Relaxed structures from a DFT study of CF3CH2OH adsorbed on hydroxylated α-Al2O3(0001), with 15.3 bridging OH per nm²

They can include metastable forms and reference structures, such as a clean host or a free molecule. Learned potentials proposed many of the starting structures, and made any amorphous part.

The free adsorbate (2 C, 3 F, 3 H and 1 O atoms), relaxed in r2SCAN+rVV10:
9
pbc="F F F"
O 1.483 0.612 0.212
C 0.526 -0.172 -0.453
C -0.863 0.045 0.109
F -1.757 -0.748 -0.508
F -0.895 -0.253 1.428
F -1.279 1.311 -0.019
H 1.528 0.321 1.128
H 0.737 -1.247 -0.398
H 0.519 0.132 -1.499

A slab (49 Al, 2 C, 3 F, 24 H and 85 O atoms), relaxed in r2SCAN+rVV10 with the first 35 atoms held:
163
Lattice="12.5758 0 0 -6.2879 10.891 0 0 0 28" pbc="T T F"
Al 0.001 0 5
Al 8.085 1.556 5
Al 3.594 3.112 5
Al -0.897 4.668 5
Al 7.187 6.224 5
Al 2.696 7.78 5
Al -1.796 9.335 5
O 11.002 0.59 5.137
O 1.299 1.069 5.137
O 3.871 1.453 5.137
O 6.511 2.146 5.137
O 9.383 2.625 5.137
O -0.621 3.009 5.137
O 2.019 3.702 5.137
O 4.892 4.181 5.137
O 7.464 4.565 5.137
O -2.472 5.258 5.137
O 0.401 5.737 5.137
O 2.972 6.121 5.137
O 5.612 6.814 5.137
O -4.091 7.293 5.137
O -1.519 7.677 5.137
O 1.121 8.369 5.137
O 3.994 8.848 5.137
O 6.565 9.233 5.137
O -3.37 9.925 5.137
O -0.498 10.404 5.137
O 2.074 10.789 5.137
Al 5.391 1.038 6.002
Al 0.899 2.594 6.002
Al 8.984 4.149 6.002
Al 4.492 5.705 6.002
Al 0.001 7.261 6.002
Al -4.49 8.817 6.002
Al 3.594 10.373 6.002
Al 2.697 0.519 6.28
Al 10.779 2.075 6.28
Al 6.289 3.631 6.28
Al 1.797 5.187 6.282
Al -2.694 6.742 6.281
Al 5.39 8.298 6.281
Al 0.899 9.854 6.281
O 4.276 0.065 7.28
O 6.79 0.559 7.277
O 9.599 0.932 7.28
O -0.218 1.621 7.282
O 2.296 2.115 7.278
O 5.106 2.489 7.278
O 7.868 3.178 7.278
O 10.383 3.671 7.278
O 0.613 4.043 7.281
O 3.376 4.733 7.281
O 5.89 5.227 7.277
O 8.699 5.601 7.278
O -1.113 6.289 7.28
O 1.399 6.782 7.28
O 4.208 7.157 7.28
O 6.971 7.845 7.279
O -3.091 8.338 7.277
O -0.282 8.712 7.279
O 2.479 9.4 7.282
O 4.992 9.895 7.279
O -4.774 10.268 7.277
Al 8.085 1.556 8.149
Al -6.285 10.889 8.145
Al 3.594 3.11 8.152
Al -0.899 4.668 8.153
Al 7.187 6.222 8.15
Al 2.696 7.778 8.153
Al -1.794 9.333 8.151
Al 5.387 1.037 8.611
Al 0.896 2.595 8.612
Al 8.98 4.152 8.61
Al 4.488 5.705 8.612
Al -0.001 7.26 8.614
Al -4.49 8.815 8.61
Al 3.59 10.374 8.612
O 8.362 0.12 9.466
O 11.185 0.477 9.481
O 1.111 0.962 9.465
O 3.868 1.676 9.463
O 6.693 2.033 9.464
O 9.194 2.52 9.457
O -0.625 3.227 9.47
O 2.202 3.589 9.468
O 4.704 4.075 9.465
O 7.461 4.788 9.462
O -2.286 5.147 9.464
O 0.215 5.629 9.468
O 2.971 6.345 9.465
O 5.796 6.701 9.466
O 8.299 7.186 9.464
O -1.52 7.899 9.464
O 1.306 8.257 9.47
O 3.808 8.746 9.47
O 6.562 9.453 9.456
O -3.184 9.812 9.464
O -0.682 10.299 9.465
Al 2.703 0.516 10.389
Al 10.768 2.077 10.384
Al 6.287 3.628 10.387
Al 1.799 5.185 10.392
Al -2.692 6.739 10.389
Al 5.391 8.294 10.385
Al 0.899 9.853 10.389
Al 12.568 0.003 10.707
Al 8.061 1.576 10.717
Al 3.571 3.131 10.724
Al -0.918 4.686 10.728
Al 7.164 6.241 10.72
Al 2.674 7.8 10.727
Al -1.817 9.354 10.722
O 6.937 0.445 11.608
O 9.599 1.12 11.584
O -0.391 1.538 11.629
O 2.44 2 11.605
H 0.361 2.161 11.633
O 5.112 2.654 11.566
O 7.66 3.099 11.621
O 10.52 3.558 11.589
H 8.409 3.72 11.635
O 0.623 4.205 11.568
O 3.171 4.652 11.628
O 6.035 5.112 11.605
O 8.704 5.767 11.569
O -1.323 6.206 11.63
O 1.548 6.667 11.611
O 4.218 7.329 11.57
O 6.767 7.765 11.622
O -2.945 8.223 11.606
H 7.528 8.371 11.642
O -0.276 8.878 11.569
O 2.275 9.324 11.632
O 5.166 9.779 11.631
H 3.023 9.944 11.648
O -4.757 10.43 11.553
O -2.216 10.876 11.625
H 4.825 0.6 11.651
H 3.926 5.265 11.652
H -0.57 6.822 11.657
H 7.327 0.168 12.441
H 2.805 1.719 12.447
H 6.416 4.835 12.442
H 1.929 6.383 12.445
H -2.567 7.947 12.445
H 5.626 9.456 12.411
H 9.713 1.482 12.47
H 5.281 2.9 12.475
H -1.839 3.362 12.504
H 0.786 4.434 12.482
H 8.864 6.026 12.476
H 4.389 7.579 12.477
H -0.113 9.133 12.476
H -4.595 10.63 12.474
H 11.6 1.466 13.127
H 4.003 10.606 13.858
O 11.086 1.639 13.973
F 6.582 10.334 14.312
C 10.724 0.429 14.571
C 5.617 10.636 15.223
H 9.995 0.628 15.36
F 5.242 9.473 15.79
F -0.087 0.492 16.167

A slab (49 Al, 2 C, 3 F, 24 H and 85 O atoms), relaxed in r2SCAN+rVV10 with the first 35 atoms held:
163
Lattice="12.5758 0 0 -6.2879 10.891 0 0 0 28" pbc="T T F"
Al 0.001 0 5
Al 8.085 1.556 5
Al 3.594 3.112 5
Al -0.897 4.668 5
Al 7.187 6.224 5
Al 2.696 7.78 5
Al -1.796 9.335 5
O 11.002 0.59 5.137
O 1.299 1.069 5.137
O 3.871 1.453 5.137
O 6.511 2.146 5.137
O 9.383 2.625 5.137
O -0.621 3.009 5.137
O 2.019 3.702 5.137
O 4.892 4.181 5.137
O 7.464 4.565 5.137
O -2.472 5.258 5.137
O 0.401 5.737 5.137
O 2.972 6.121 5.137
O 5.612 6.814 5.137
O -4.091 7.293 5.137
O -1.519 7.677 5.137
O 1.121 8.369 5.137
O 3.994 8.848 5.137
O 6.565 9.233 5.137
O -3.37 9.925 5.137
O -0.498 10.404 5.137
O 2.074 10.789 5.137
Al 5.391 1.038 6.002
Al 0.899 2.594 6.002
Al 8.984 4.149 6.002
Al 4.492 5.705 6.002
Al 0.001 7.261 6.002
Al -4.49 8.817 6.002
Al 3.594 10.373 6.002
Al 2.695 0.52 6.28
Al 10.78 2.075 6.28
Al 6.289 3.631 6.282
Al 1.797 5.187 6.28
Al -2.694 6.742 6.281
Al 5.391 8.298 6.281
Al 0.9 9.854 6.28
O 4.275 0.066 7.281
O 6.788 0.559 7.278
O 9.597 0.933 7.278
O -0.217 1.622 7.279
O 2.298 2.115 7.278
O 5.105 2.488 7.281
O 7.868 3.177 7.281
O 10.381 3.671 7.278
O 0.614 4.045 7.278
O 3.378 4.733 7.28
O 5.891 5.226 7.279
O 8.7 5.601 7.279
O -1.114 6.289 7.28
O 1.399 6.782 7.277
O 4.209 7.156 7.279
O 6.971 7.845 7.28
O -3.092 8.34 7.279
O -0.283 8.712 7.278
O 2.479 9.4 7.28
O 4.992 9.894 7.277
O -4.773 10.268 7.279
Al -1.794 9.335 8.144
Al 8.086 1.554 8.151
Al 3.593 3.112 8.153
Al -0.897 4.666 8.151
Al 7.188 6.223 8.152
Al 2.697 7.777 8.15
Al -6.288 10.89 8.15
Al 5.387 1.039 8.609
Al 0.895 2.595 8.61
Al 8.98 4.15 8.612
Al 4.49 5.705 8.612
Al 0 7.26 8.61
Al -4.493 8.819 8.614
Al 3.591 10.372 8.611
O 8.36 0.12 9.463
O 11.185 0.476 9.466
O 1.108 0.961 9.458
O 3.868 1.671 9.471
O 6.693 2.033 9.469
O 9.196 2.519 9.466
O -0.623 3.233 9.462
O 2.205 3.592 9.463
O 4.706 4.074 9.468
O 7.463 4.789 9.465
O -2.29 5.146 9.468
O 0.214 5.632 9.465
O 2.972 6.342 9.464
O 5.797 6.7 9.468
O 8.3 7.189 9.468
O -1.525 7.897 9.457
O 1.308 8.255 9.462
O 3.808 8.743 9.465
O 6.562 9.454 9.461
O -3.183 9.818 9.475
O -0.684 10.298 9.465
Al 2.681 0.523 10.384
Al 10.781 2.072 10.386
Al 6.291 3.629 10.388
Al 1.798 5.184 10.387
Al -2.695 6.74 10.392
Al 5.392 8.297 10.387
Al 0.905 9.849 10.386
Al 12.555 0.018 10.723
Al 8.063 1.573 10.724
Al 3.572 3.129 10.728
Al -0.922 4.688 10.721
Al 7.164 6.245 10.724
Al 2.676 7.798 10.721
Al -1.805 9.336 10.705
O -0.267 8.867 11.548
O 6.93 0.442 11.602
H 4.877 0.611 11.597
O 9.604 1.096 11.566
O -0.424 1.543 11.621
O 2.432 2.001 11.578
H 0.33 2.158 11.634
O 5.115 2.651 11.57
O 7.663 3.095 11.629
O -2.047 3.555 11.607
O 0.618 4.215 11.571
O 3.17 4.649 11.632
O 6.041 5.109 11.612
O 8.705 5.774 11.572
O -1.323 6.21 11.625
O 1.551 6.666 11.609
H -0.572 6.827 11.647
O 4.216 7.321 11.568
O 6.764 7.766 11.627
O -2.938 8.236 11.612
H 7.517 8.382 11.65
O 2.273 9.32 11.625
O 5.143 9.778 11.611
O -4.764 10.444 11.567
O -2.167 10.884 11.628
H 8.419 3.706 11.651
H 3.922 5.265 11.654
H 3.025 9.936 11.651
H 7.285 0.157 12.447
H -1.655 3.271 12.436
H 6.44 4.824 12.437
H 1.945 6.385 12.438
H 5.536 9.496 12.44
H 9.774 1.344 12.474
H 2.607 1.79 12.499
H 5.273 2.918 12.475
H 0.773 4.493 12.473
H 8.874 6.033 12.478
H 4.382 7.582 12.473
H -2.572 7.965 12.457
H -0.095 9.069 12.466
H -4.636 10.646 12.498
H 3.588 0.094 13.072
O 2.99 0.255 13.88
F -0.648 9.975 14.316
F -2.325 8.675 14.757
C 3.654 0.123 15.096
C -1.716 9.811 15.139
H 4.278 0.993 15.346
H -3.371 10.884 15.892
F -1.23 9.621 16.376

A slab (49 Al, 2 C, 3 F, 24 H and 85 O atoms), relaxed in r2SCAN+rVV10 with the first 35 atoms held:
163
Lattice="12.5758 0 0 -6.2879 10.891 0 0 0 28" pbc="T T F"
Al 0.001 0 5
Al 8.085 1.556 5
Al 3.594 3.112 5
Al -0.897 4.668 5
Al 7.187 6.224 5
Al 2.696 7.78 5
Al -1.796 9.335 5
O 11.002 0.59 5.137
O 1.299 1.069 5.137
O 3.871 1.453 5.137
O 6.511 2.146 5.137
O 9.383 2.625 5.137
O -0.621 3.009 5.137
O 2.019 3.702 5.137
O 4.892 4.181 5.137
O 7.464 4.565 5.137
O -2.472 5.258 5.137
O 0.401 5.737 5.137
O 2.972 6.121 5.137
O 5.612 6.814 5.137
O -4.091 7.293 5.137
O -1.519 7.677 5.137
O 1.121 8.369 5.137
O 3.994 8.848 5.137
O 6.565 9.233 5.137
O -3.37 9.925 5.137
O -0.498 10.404 5.137
O 2.074 10.789 5.137
Al 5.391 1.038 6.002
Al 0.899 2.594 6.002
Al 8.984 4.149 6.002
Al 4.492 5.705 6.002
Al 0.001 7.261 6.002
Al -4.49 8.817 6.002
Al 3.594 10.373 6.002
Al 2.698 0.519 6.28
Al 10.778 2.077 6.28
Al 6.29 3.631 6.282
Al 1.798 5.186 6.281
Al -2.694 6.743 6.282
Al 5.39 8.297 6.28
Al 0.898 9.854 6.282
O 4.277 0.064 7.281
O 6.793 0.557 7.28
O 9.597 0.932 7.281
O -0.216 1.622 7.277
O 2.299 2.114 7.276
O 5.109 2.487 7.279
O 7.868 3.179 7.28
O 10.382 3.672 7.276
O 0.616 4.044 7.278
O 3.379 4.731 7.281
O 5.89 5.228 7.278
O 8.698 5.604 7.278
O -1.113 6.29 7.279
O 1.4 6.782 7.278
O 4.207 7.157 7.28
O 6.968 7.848 7.283
O -3.094 8.339 7.279
O -0.283 8.712 7.279
O 2.479 9.399 7.281
O 4.99 9.895 7.28
O -4.777 10.268 7.279
Al 0 0.003 8.136
Al 2.694 7.777 8.149
Al 8.085 1.559 8.158
Al 3.599 3.106 8.152
Al -0.898 4.667 8.152
Al 7.186 6.223 8.154
Al -1.795 9.333 8.153
Al 5.395 1.035 8.616
Al 0.9 2.598 8.606
Al 8.979 4.157 8.612
Al 4.491 5.699 8.613
Al -0.005 7.258 8.612
Al -4.495 8.819 8.613
Al 3.591 10.374 8.609
O 8.371 0.107 9.478
O 11.184 0.494 9.469
O 1.119 0.962 9.456
O 3.873 1.672 9.464
O 6.705 2.022 9.471
O 9.194 2.523 9.457
O -0.619 3.237 9.455
O 2.209 3.582 9.465
O 4.713 4.07 9.467
O 7.461 4.794 9.463
O -2.287 5.156 9.459
O 0.217 5.629 9.466
O 2.968 6.333 9.464
O 5.79 6.703 9.468
O 8.291 7.193 9.469
O -1.523 7.902 9.463
O 1.303 8.25 9.47
O 3.799 8.744 9.475
O 6.55 9.46 9.466
O -3.189 9.815 9.469
O -0.679 10.297 9.471
Al 2.704 0.515 10.395
Al 10.774 2.116 10.382
Al 6.305 3.622 10.39
Al 1.798 5.162 10.393
Al -2.698 6.745 10.392
Al 5.377 8.297 10.386
Al 0.904 9.846 10.396
Al -0.002 0.027 10.681
Al 8.096 1.561 10.74
Al 3.586 3.123 10.723
Al -0.915 4.704 10.728
Al 7.156 6.255 10.729
Al 2.653 7.753 10.718
Al -1.815 9.354 10.724
O 6.974 0.428 11.621
O 9.65 1.212 11.636
O -0.379 1.565 11.603
O 2.445 1.998 11.6
H 0.366 2.196 11.608
O 5.126 2.644 11.567
O 7.675 3.093 11.615
O -2.065 3.588 11.562
H 8.434 3.7 11.645
O 0.62 4.19 11.558
O 3.177 4.64 11.627
O 6.04 5.111 11.613
H 3.934 5.248 11.649
O 8.696 5.786 11.571
O -1.324 6.22 11.627
O 1.534 6.631 11.606
O 4.212 7.337 11.563
O 6.734 7.79 11.62
O -2.95 8.232 11.605
O -0.276 8.877 11.571
O 5.075 9.858 11.602
O -4.784 10.435 11.568
O -2.219 10.874 11.628
H 10.052 0.342 11.744
H 4.813 0.608 11.656
H -0.577 6.841 11.656
H 7.485 8.407 11.658
O 2.25 9.252 11.662
H 3.095 9.714 11.704
H 6.433 4.828 12.442
H -2.582 7.956 12.447
H 7.354 0.172 12.465
H 2.787 1.729 12.456
H 5.296 2.885 12.477
H -1.844 3.307 12.451
H 0.774 4.384 12.483
H 8.878 6.01 12.483
H 1.896 6.359 12.451
H 4.414 7.508 12.481
H -0.115 9.13 12.479
H 5.394 9.673 12.493
H -4.638 10.648 12.49
H -0.515 1 13.134
O 12.033 0.535 14.014
H 10.119 1.33 14.216
F -0.769 3.343 14.314
C 11.041 1.146 14.785
C -1.073 2.483 15.326
H 10.809 0.514 15.646
F 0.024 2.389 16.088
F 10.54 3.068 16.061

A slab (49 Al, 2 C, 3 F, 24 H and 85 O atoms), relaxed in r2SCAN+rVV10 with the first 35 atoms held:
163
Lattice="12.5758 0 0 -6.2879 10.891 0 0 0 28" pbc="T T F"
Al 0.001 0 5
Al 8.085 1.556 5
Al 3.594 3.112 5
Al -0.897 4.668 5
Al 7.187 6.224 5
Al 2.696 7.78 5
Al -1.796 9.335 5
O 11.002 0.59 5.137
O 1.299 1.069 5.137
O 3.871 1.453 5.137
O 6.511 2.146 5.137
O 9.383 2.625 5.137
O -0.621 3.009 5.137
O 2.019 3.702 5.137
O 4.892 4.181 5.137
O 7.464 4.565 5.137
O -2.472 5.258 5.137
O 0.401 5.737 5.137
O 2.972 6.121 5.137
O 5.612 6.814 5.137
O -4.091 7.293 5.137
O -1.519 7.677 5.137
O 1.121 8.369 5.137
O 3.994 8.848 5.137
O 6.565 9.233 5.137
O -3.37 9.925 5.137
O -0.498 10.404 5.137
O 2.074 10.789 5.137
Al 5.391 1.038 6.002
Al 0.899 2.594 6.002
Al 8.984 4.149 6.002
Al 4.492 5.705 6.002
Al 0.001 7.261 6.002
Al -4.49 8.817 6.002
Al 3.594 10.373 6.002
Al 2.695 0.52 6.28
Al 10.78 2.075 6.28
Al 6.289 3.631 6.282
Al 1.798 5.187 6.281
Al -2.694 6.742 6.281
Al 5.39 8.298 6.282
Al 0.9 9.854 6.28
O 4.274 0.065 7.282
O 6.788 0.559 7.278
O 9.597 0.933 7.278
O -0.217 1.622 7.278
O 2.298 2.115 7.278
O 5.105 2.488 7.281
O 7.868 3.177 7.281
O 10.381 3.671 7.277
O 0.615 4.045 7.278
O 3.378 4.733 7.28
O 5.891 5.226 7.279
O 8.699 5.601 7.28
O -1.114 6.289 7.28
O 1.4 6.782 7.278
O 4.209 7.156 7.279
O 6.971 7.845 7.282
O -3.092 8.34 7.28
O -0.283 8.712 7.278
O 2.479 9.4 7.28
O 4.993 9.894 7.277
O -4.773 10.268 7.28
Al 0.001 0 8.149
Al -1.793 9.334 8.145
Al 8.086 1.554 8.152
Al 3.593 3.112 8.153
Al -0.898 4.666 8.15
Al 7.187 6.222 8.153
Al 2.698 7.777 8.151
Al 5.387 1.039 8.612
Al 0.896 2.597 8.61
Al 8.979 4.149 8.612
Al 4.49 5.705 8.614
Al 0.001 7.259 8.61
Al -4.494 8.818 8.613
Al 3.59 10.373 8.611
O 8.359 0.12 9.463
O 11.185 0.477 9.465
O 1.109 0.965 9.457
O 3.866 1.671 9.47
O 6.694 2.033 9.468
O 9.196 2.519 9.465
O -0.624 3.232 9.462
O 2.205 3.591 9.464
O 4.706 4.073 9.468
O 7.463 4.79 9.466
O -2.289 5.145 9.466
O 0.215 5.631 9.465
O 2.972 6.343 9.464
O 5.798 6.702 9.47
O 8.3 7.191 9.47
O -1.523 7.897 9.457
O 1.308 8.257 9.464
O 3.809 8.743 9.465
O 6.565 9.456 9.466
O -3.188 9.813 9.481
O -0.685 10.298 9.466
Al 2.683 0.522 10.384
Al 10.778 2.073 10.387
Al 6.291 3.629 10.392
Al 1.799 5.184 10.389
Al -2.694 6.738 10.385
Al 5.39 8.297 10.39
Al 0.906 9.851 10.389
Al 12.552 0.02 10.717
Al 8.062 1.575 10.724
Al 3.574 3.131 10.728
Al -0.92 4.685 10.721
Al 7.165 6.244 10.727
Al 2.675 7.798 10.723
Al -1.805 9.338 10.707
O 6.931 0.444 11.604
H 4.853 0.607 11.629
O 9.603 1.098 11.566
O -0.424 1.543 11.621
O 2.436 2.003 11.588
H 0.324 2.165 11.634
O 5.115 2.65 11.567
O 7.662 3.097 11.628
O -2.049 3.556 11.605
O 0.619 4.212 11.569
O 3.169 4.651 11.63
O 6.04 5.112 11.611
O 8.709 5.773 11.57
O -1.318 6.209 11.623
O 1.547 6.667 11.607
H -0.558 6.816 11.643
O 4.216 7.323 11.569
O 6.766 7.769 11.632
O -2.92 8.224 11.631
H 7.515 8.388 11.648
O -0.266 8.874 11.553
O 2.275 9.321 11.625
O 5.141 9.78 11.608
O -4.773 10.457 11.586
O -2.187 10.874 11.628
H 8.417 3.709 11.653
H 3.921 5.266 11.657
H 3.027 9.936 11.651
H 7.295 0.164 12.447
H -1.667 3.278 12.442
H 6.419 4.828 12.445
H 1.927 6.391 12.444
H -2.462 7.903 12.414
H 5.531 9.503 12.44
H 9.772 1.344 12.475
H 2.648 1.809 12.504
H 5.277 2.878 12.482
H 0.779 4.472 12.476
H 8.88 6.023 12.478
H 4.378 7.578 12.476
H -0.102 9.073 12.474
H -4.662 10.826 12.469
H -2.766 10.826 13.125
H -4.078 9.085 13.875
O 3.011 0.116 13.972
F -1.496 8.813 14.311
C -3.639 9.803 14.581
C -2.455 9.116 15.228
H -4.361 10.008 15.374
F -2.831 7.954 15.796
F -1.865 9.862 16.169
